Relaxed surfaces of SiMn5O12 (Cmmm)

Miller indices refer to the conventional cell with roughly a = 6.2 Å, b = 6.2 Å, c = 8.5 Å. A slab's termination, or an adsorbate's site, needn't be the most stable one. Unless it was free, the lattice is the bulk crystal's, which may come from another functional.

A (100) slab (40 Mn, 96 O and 8 Si atoms), relaxed in r2SCAN+U:
144
Lattice="6.1506 0 0 0 17.065 0 0 0 26.0505" pbc="T T F"
O 0 0 7.162
O 0 2.824 7.177
O 0 5.708 7.177
O 0 8.532 7.162
O 0 11.357 7.177
O 0 14.241 7.177
O 1.915 4.266 8.222
O 4.235 4.266 8.222
O 1.915 12.799 8.222
O 4.235 12.799 8.222
O 1.95 1.298 8.258
O 4.201 1.298 8.258
Mn 0 1.391 8.303
Mn 0 4.266 8.285
Mn 0 7.141 8.303
O 1.95 7.235 8.258
O 4.201 7.235 8.258
O 1.95 9.83 8.258
O 4.201 9.83 8.258
Mn 0 9.924 8.303
Mn 0 12.799 8.285
Mn 0 15.674 8.303
O 1.95 15.767 8.258
O 4.201 15.767 8.258
Mn 3.075 2.806 8.462
Mn 3.075 5.726 8.462
Mn 3.075 11.338 8.462
Mn 3.075 14.259 8.462
Si 3.075 0 8.585
Si 3.075 8.532 8.585
O 0 0 9.644
O 0 2.825 9.588
O 0 5.708 9.588
O 0 8.532 9.644
O 0 11.357 9.588
O 0 14.24 9.588
O 3.075 0 10.261
O 3.075 2.818 10.263
O 3.075 5.714 10.263
O 3.075 8.532 10.261
O 3.075 11.351 10.263
O 3.075 14.247 10.263
Si 0 0 11.378
Mn 0 2.82 11.408
Mn 0 5.712 11.408
Si 0 8.532 11.378
Mn 0 11.353 11.408
Mn 0 14.245 11.408
O 1.17 1.334 11.483
O 4.981 1.334 11.483
Mn 3.075 1.393 11.534
O 1.204 4.266 11.464
Mn 3.075 4.266 11.501
O 4.947 4.266 11.464
Mn 3.075 7.139 11.534
O 1.17 7.199 11.483
O 4.981 7.199 11.483
O 1.17 9.866 11.483
Mn 3.075 9.926 11.534
O 4.981 9.866 11.483
O 1.204 12.799 11.464
Mn 3.075 12.799 11.501
O 4.947 12.799 11.464
O 1.17 15.731 11.483
Mn 3.075 15.672 11.534
O 4.981 15.731 11.483
O 3.075 2.835 12.682
O 3.075 5.697 12.682
O 3.075 11.368 12.682
O 3.075 14.23 12.682
O 3.075 0 12.754
O 3.075 8.532 12.754
O 0 0 13.296
O 0 8.532 13.296
O 0 2.835 13.369
O 0 5.697 13.369
O 0 11.368 13.369
O 0 14.23 13.369
Mn 0 1.393 14.517
Mn 0 4.266 14.549
Mn 0 7.139 14.517
Mn 0 9.926 14.517
Mn 0 12.799 14.549
Mn 0 15.672 14.517
O 1.906 1.334 14.568
O 4.245 1.334 14.568
Mn 3.075 2.82 14.642
O 1.871 4.266 14.586
O 4.279 4.266 14.586
Mn 3.075 5.712 14.642
O 1.906 7.199 14.568
O 4.245 7.199 14.568
O 1.906 9.866 14.568
O 4.245 9.866 14.568
Mn 3.075 11.353 14.642
O 1.871 12.799 14.586
O 4.279 12.799 14.586
Mn 3.075 14.245 14.642
O 1.906 15.731 14.568
O 4.245 15.731 14.568
Si 3.075 0 14.673
Si 3.075 8.532 14.673
O 0 0 15.79
O 0 2.818 15.788
O 0 5.714 15.788
O 0 8.532 15.79
O 0 11.351 15.788
O 0 14.247 15.788
O 3.075 0 16.407
O 3.075 8.532 16.407
O 3.075 2.825 16.463
O 3.075 5.708 16.463
O 3.075 11.357 16.463
O 3.075 14.24 16.463
Si 0 0 17.465
Si 0 8.532 17.465
Mn 0 2.806 17.588
Mn 0 5.726 17.588
Mn 0 11.338 17.588
Mn 0 14.259 17.588
Mn 3.075 1.391 17.747
Mn 3.075 7.141 17.747
Mn 3.075 9.924 17.747
Mn 3.075 15.674 17.747
O 1.126 1.298 17.792
O 5.025 1.298 17.792
O 1.16 4.266 17.828
Mn 3.075 4.266 17.765
O 4.99 4.266 17.828
O 1.126 7.235 17.792
O 5.025 7.235 17.792
O 1.126 9.83 17.792
O 5.025 9.83 17.792
O 1.16 12.799 17.828
Mn 3.075 12.799 17.765
O 4.99 12.799 17.828
O 1.126 15.767 17.792
O 5.025 15.767 17.792
O 3.075 0 18.888
O 3.075 2.824 18.874
O 3.075 5.708 18.874
O 3.075 8.532 18.888
O 3.075 11.357 18.874
O 3.075 14.241 18.874

A (010) slab (40 Mn, 96 O and 8 Si atoms), relaxed in r2SCAN+U:
144
Lattice="6.1686 0 0 0 17.065 0 0 0 25.8986" pbc="T T F"
O 0 4.266 7.101
O 0 12.799 7.101
O 0 1.332 7.176
O 0 7.2 7.176
O 0 9.865 7.176
O 0 15.733 7.176
O 1.871 0 8.206
O 4.298 0 8.206
Mn 0 2.82 8.217
O 1.912 2.832 8.183
O 4.257 2.832 8.183
Mn 0 5.712 8.217
O 1.912 5.7 8.183
O 4.257 5.7 8.183
O 1.871 8.532 8.206
O 4.298 8.532 8.206
Mn 0 11.353 8.217
O 1.912 11.365 8.183
O 4.257 11.365 8.183
Mn 0 14.245 8.217
O 1.912 14.233 8.183
O 4.257 14.233 8.183
Si 0 0 8.256
Si 0 8.532 8.256
Mn 3.084 1.398 8.437
Mn 3.084 4.266 8.41
Mn 3.084 7.135 8.437
Mn 3.084 9.93 8.437
Mn 3.084 12.799 8.41
Mn 3.084 15.667 8.437
O 0 1.314 9.489
O 0 4.266 9.507
O 0 7.219 9.489
O 0 9.846 9.489
O 0 12.799 9.507
O 0 15.751 9.489
O 3.084 1.33 10.25
O 3.084 4.266 10.203
O 3.084 7.203 10.25
O 3.084 9.862 10.25
O 3.084 12.799 10.203
O 3.084 15.735 10.25
Mn 0 1.385 11.341
Mn 0 4.266 11.328
Mn 0 7.148 11.341
Mn 0 9.917 11.341
Mn 0 12.799 11.328
Mn 0 15.68 11.341
O 1.272 0 11.406
O 4.897 0 11.406
O 1.208 2.824 11.387
Mn 3.084 2.82 11.446
O 4.961 2.824 11.387
O 1.208 5.709 11.387
Mn 3.084 5.712 11.446
O 4.961 5.709 11.387
O 1.272 8.532 11.406
O 4.897 8.532 11.406
O 1.208 11.356 11.387
Mn 3.084 11.353 11.446
O 4.961 11.356 11.387
O 1.208 14.241 11.387
Mn 3.084 14.245 11.446
O 4.961 14.241 11.387
Si 3.084 0 11.453
Si 3.084 8.532 11.453
O 3.084 1.342 12.573
O 3.084 4.266 12.611
O 3.084 7.191 12.573
O 3.084 9.874 12.573
O 3.084 12.799 12.611
O 3.084 15.723 12.573
O 0 1.342 13.326
O 0 4.266 13.288
O 0 7.191 13.326
O 0 9.874 13.326
O 0 12.799 13.288
O 0 15.723 13.326
Si 0 0 14.446
Si 0 8.532 14.446
O 1.812 0 14.493
O 4.356 0 14.493
Mn 0 2.82 14.453
O 1.876 2.824 14.511
O 4.292 2.824 14.511
Mn 0 5.712 14.453
O 1.876 5.709 14.511
O 4.292 5.709 14.511
O 1.812 8.532 14.493
O 4.356 8.532 14.493
Mn 0 11.353 14.453
O 1.876 11.356 14.511
O 4.292 11.356 14.511
Mn 0 14.245 14.453
O 1.876 14.241 14.511
O 4.292 14.241 14.511
Mn 3.084 1.385 14.557
Mn 3.084 4.266 14.571
Mn 3.084 7.148 14.557
Mn 3.084 9.917 14.557
Mn 3.084 12.799 14.571
Mn 3.084 15.68 14.557
O 0 1.33 15.649
O 0 7.203 15.649
O 0 9.862 15.649
O 0 15.735 15.649
O 0 4.266 15.696
O 0 12.799 15.696
O 3.084 1.314 16.41
O 3.084 4.266 16.392
O 3.084 7.219 16.41
O 3.084 9.846 16.41
O 3.084 12.799 16.392
O 3.084 15.751 16.41
Mn 0 1.398 17.462
Mn 0 4.266 17.488
Mn 0 7.135 17.462
Mn 0 9.93 17.462
Mn 0 12.799 17.488
Mn 0 15.667 17.462
Si 3.084 0 17.642
Si 3.084 8.532 17.642
O 1.213 0 17.692
O 4.955 0 17.692
O 1.172 2.832 17.716
Mn 3.084 2.82 17.682
O 4.996 2.832 17.716
O 1.172 5.7 17.716
Mn 3.084 5.712 17.682
O 4.996 5.7 17.716
O 1.213 8.532 17.692
O 4.955 8.532 17.692
O 1.172 11.365 17.716
Mn 3.084 11.353 17.682
O 4.996 11.365 17.716
O 1.172 14.233 17.716
Mn 3.084 14.245 17.682
O 4.996 14.233 17.716
O 3.084 1.332 18.722
O 3.084 7.2 18.722
O 3.084 9.865 18.722
O 3.084 15.733 18.722
O 3.084 4.266 18.798
O 3.084 12.799 18.798

A (110) slab (30 Mn, 72 O and 6 Si atoms), relaxed in r2SCAN+U with the first 40 atoms held:
108
Lattice="4.3555 0 0 0 17.065 0 0 0 26.9047" pbc="T T F"
O 3.088 0 11.054
O 3.088 8.532 11.054
O 0.847 1.33 11.519
O 0.87 4.266 11.495
O 0.847 7.202 11.519
O 0.847 9.863 11.519
O 0.87 12.799 11.495
O 0.847 15.735 11.519
Si 0.025 0 12.343
Mn 0.025 2.816 12.343
Mn 0.025 5.716 12.343
Si 0.025 8.532 12.343
Mn 0.025 11.349 12.343
Mn 0.025 14.249 12.343
O 3.56 1.33 13.166
O 3.536 4.266 13.19
O 3.56 7.202 13.166
O 3.56 9.863 13.166
O 3.536 12.799 13.19
O 3.56 15.735 13.166
O 1.318 0 13.632
O 1.318 8.532 13.632
O 1.359 2.823 13.672
O 1.359 5.709 13.672
O 1.359 11.356 13.672
O 1.359 14.242 13.672
Mn 2.21 1.386 14.52
Mn 2.21 4.266 14.52
Mn 2.21 7.147 14.52
Mn 2.21 9.918 14.52
Mn 2.21 12.799 14.52
Mn 2.21 15.679 14.52
O 3.101 0 15.409
O 3.061 2.823 15.369
O 3.061 5.709 15.369
O 3.101 8.532 15.409
O 3.061 11.356 15.369
O 3.061 14.242 15.369
O 0.883 4.266 15.851
O 0.883 12.799 15.851
O 0.626 1.301 7.109
O 0.7 4.266 7.068
O 0.626 7.231 7.109
O 0.626 9.834 7.109
O 0.7 12.799 7.068
O 0.626 15.764 7.109
Mn 0.074 2.804 7.974
Mn 0.074 5.729 7.974
Mn 0.074 11.336 7.974
Mn 0.074 14.261 7.974
Si 0.111 0 8.092
Si 0.111 8.532 8.092
O 3.436 1.299 8.745
O 3.406 4.266 8.717
O 3.436 7.233 8.745
O 3.436 9.832 8.745
O 3.406 12.799 8.717
O 3.436 15.766 8.745
O 1.28 0 9.319
O 1.305 2.817 9.306
O 1.305 5.716 9.306
O 1.28 8.532 9.319
O 1.305 11.349 9.306
O 1.305 14.248 9.306
Mn 2.204 4.266 10.119
Mn 2.204 12.799 10.119
Mn 2.213 1.389 10.161
Mn 2.213 7.143 10.161
Mn 2.213 9.922 10.161
Mn 2.213 15.676 10.161
O 3.065 2.832 10.968
O 3.065 5.701 10.968
O 3.065 11.364 10.968
O 3.065 14.233 10.968
O 0.864 1.335 15.896
O 0.864 7.197 15.896
O 0.864 9.868 15.896
O 0.864 15.73 15.896
Si 0.059 0 16.718
Mn 0.048 2.821 16.708
Mn 0.048 5.711 16.708
Si 0.059 8.532 16.718
Mn 0.048 11.354 16.708
Mn 0.048 14.244 16.708
O 3.525 1.334 17.498
O 3.501 4.266 17.521
O 3.525 7.198 17.498
O 3.525 9.867 17.498
O 3.501 12.799 17.521
O 3.525 15.731 17.498
O 1.213 0 18.057
O 1.256 2.837 18.096
O 1.256 5.696 18.096
O 1.213 8.532 18.057
O 1.256 11.369 18.096
O 1.256 14.228 18.096
Mn 2.277 1.404 18.823
Mn 2.277 7.129 18.823
Mn 2.277 9.936 18.823
Mn 2.277 15.661 18.823
Mn 2.287 4.266 18.856
Mn 2.287 12.799 18.856
O 2.878 0 19.783
O 2.925 2.828 19.76
O 2.925 5.704 19.76
O 2.878 8.532 19.783
O 2.925 11.36 19.76
O 2.925 14.237 19.76

A (201) slab (40 Mn, 96 O and 8 Si atoms), relaxed in r2SCAN+U:
144
Lattice="6.1506 0 0 0 18.1456 0 0 0 28.2501" pbc="T T F"
O 0.079 1.703 7.105
O 1.802 0.308 7.525
O 4.249 0.153 7.651
Mn 6.069 0.015 7.86
O 0.024 4.28 8.113
O 0.017 16.411 8.284
Si 3.067 1.079 8.359
O 1.965 2.508 8.64
O 4.217 2.479 8.621
Mn 0.031 2.585 8.689
O 0.035 6.921 9.13
O 2.719 15.981 9.068
O 4.631 14.506 9.207
Mn 3.107 3.759 9.347
O 6.149 0.774 9.473
O 0.93 14.086 9.539
O 1.942 5.209 9.63
O 4.279 5.2 9.642
Mn 0.032 5.197 9.681
Mn 2.825 14.312 9.713
Mn 5.398 13.004 9.861
Mn 6.051 15.692 9.863
O 2.991 0.501 9.955
O 0.047 9.503 10.107
O 3.534 12.528 10.27
O 0.013 3.393 10.386
Mn 3.112 6.444 10.378
Mn 2.972 16.876 10.605
O 4.902 16.979 10.595
Mn 0.051 7.8 10.698
O 1.996 7.906 10.697
O 4.254 7.902 10.717
O 1.069 16.932 10.695
O 3.068 3.123 11.017
Si 6.089 0.05 11.125
O 0.11 12.032 11.113
O 3.043 15.124 11.292
O 0.044 6.041 11.407
Si 3.136 8.997 11.473
O 2.033 10.312 11.519
O 1.136 1.284 11.631
O 4.95 1.306 11.607
O 4.303 10.278 11.638
Mn 3.043 1.317 11.665
Mn 0.087 10.282 11.707
O 6.107 14.779 11.918
Mn 3.185 11.743 12.048
Mn 6.144 2.707 12.086
O 3.089 5.812 12.052
O 3.054 17.75 12.323
O 0.081 8.617 12.471
O 1.938 13.08 12.519
O 4.956 4.049 12.645
O 1.212 4.026 12.661
Mn 3.086 4.02 12.686
Mn 0.065 13.052 12.707
O 4.331 13.068 12.687
O 6.093 17.532 12.821
O 3.09 8.437 13.041
Mn 0.025 5.405 13.122
Mn 3.076 14.437 13.105
O 3.077 2.263 13.264
O 0.096 11.292 13.371
Mn 6.127 15.747 13.48
O 1.894 15.849 13.521
O 4.224 15.844 13.567
Mn 3.11 6.707 13.746
O 1.206 6.756 13.725
O 5.012 6.776 13.698
O 6.13 2.033 13.895
O 3.037 11.076 13.904
Si 3.047 17.099 14.035
Si 0.04 8.022 14.159
O 3.107 4.942 14.299
O 0.05 14.045 14.289
Mn 6.127 0.268 14.448
O 1.88 0.219 14.468
O 4.225 0.199 14.496
O 5.013 9.276 14.627
O 1.193 9.272 14.673
Mn 3.109 9.374 14.714
O 2.99 13.829 14.822
O 0.01 4.712 14.93
Mn 3.062 1.57 15.071
Mn 0.01 10.684 15.088
O 6.147 16.683 15.152
O 3.144 7.589 15.372
O 1.874 2.949 15.532
O 4.281 2.926 15.548
Mn 0 2.955 15.507
Mn 3.021 12.068 15.486
O 4.906 12.052 15.506
O 1.148 12.041 15.674
O 3.005 16.503 15.722
O 0.033 7.37 15.87
O 6.148 1.163 16.141
Mn 3.093 4.268 16.107
Mn 6.052 13.377 16.145
O 3.13 10.341 16.275
Mn 0.043 5.658 16.528
Mn 2.999 14.838 16.486
O 1.95 5.691 16.562
O 4.286 5.669 16.586
O 4.934 14.842 16.556
O 1.054 14.809 16.674
Si 6.101 16.124 16.721
O 3.042 0.934 16.786
O 0.043 9.997 16.901
Si 3.148 6.925 17.068
O 2.976 13.088 17.081
O 0.018 3.852 17.176
O 2.017 8.188 17.498
O 1.09 17.215 17.496
O 4.983 17.219 17.477
Mn 3.035 17.321 17.495
O 4.335 8.141 17.598
Mn 0.114 8.245 17.588
Mn 6.125 0.531 17.816
O 3.073 3.582 17.808
O 5.703 12.593 17.923
O 3.04 15.618 18.086
O 0.095 6.474 18.238
Mn 3.186 9.429 18.33
Mn 3.839 12.116 18.332
Mn 3.054 1.778 18.512
Mn 0.261 10.809 18.481
O 1.145 1.766 18.563
O 4.958 1.775 18.551
O 3.088 6.201 18.72
O 2.156 11.035 18.655
Mn 6.13 3.216 18.846
O 4.606 10.615 18.987
O 3.051 0.054 19.063
O 0.367 9.14 19.125
Mn 3.055 4.391 19.504
O 1.121 4.467 19.554
O 5.02 4.496 19.573
Si 0.019 5.896 19.835
O 3.07 8.71 19.909
O 3.062 2.695 20.08
Mn 3.168 6.96 20.333
O 4.988 6.822 20.542
O 1.284 6.667 20.669
O 3.007 5.272 21.088
